Relaxed structures: CdS/GaSb on CdS0.8125Te0.1875(110)

Each layer is strained to the substrate's lattice, and an alloy is one quasirandom cell.

Bulk CdS, strained in its (110) plane (CdS), relaxed in r2SCAN+rVV10:
{"group": "Imm2", "cell": {"a": 4.051, "b": 4.233, "c": 5.987}, "sites": [["Cd", "2a", 0, 0, 0.2547], ["S", "2b", 0, 0.5, 0.4953]]}

Bulk GaSb, strained in its (110) plane (GaSb), relaxed in r2SCAN+rVV10:
{"group": "Imm2", "cell": {"a": 4.233, "b": 4.372, "c": 5.987}, "sites": [["Ga", "2b", 0, 0.5, 0.0025], ["Sb", "2a", 0, 0, 0.2475]]}

A superlattice of the two layers (8 Cd, 8 Ga, 8 S and 8 Sb atoms), relaxed in r2SCAN:
32
Lattice="4.2335 0 0 0 5.987 0 0 0 33.6921" pbc="T T T"
Cd 0 5.828 0.942
S 2.117 4.328 0.959
Cd 2.117 2.719 2.982
S 0 1.292 3.059
S 2.117 4.28 5.016
Cd 0 5.725 5.082
S 0 1.293 7.106
Cd 2.117 2.742 7.058
S 2.117 4.286 9.098
Cd 0 5.736 9.146
Cd 2.117 2.732 11.122
S 0 1.287 11.187
S 2.117 4.285 13.145
Cd 0 5.713 13.222
S 0 1.333 15.247
Cd 2.117 2.834 15.262
Ga 0 0.178 17.296
Sb 2.117 4.65 17.332
Sb 0 1.718 19.45
Ga 2.117 3.251 19.538
Ga 0 0.243 21.638
Sb 2.117 4.706 21.714
Sb 0 1.709 23.829
Ga 2.116 3.233 23.891
Ga 0 0.239 26.007
Sb 2.116 4.703 26.07
Sb 0 1.713 28.184
Ga 2.116 3.237 28.262
Ga 0 0.257 30.359
Sb 2.117 4.712 30.449
Sb 0 1.657 32.566
Ga 2.117 3.172 32.603
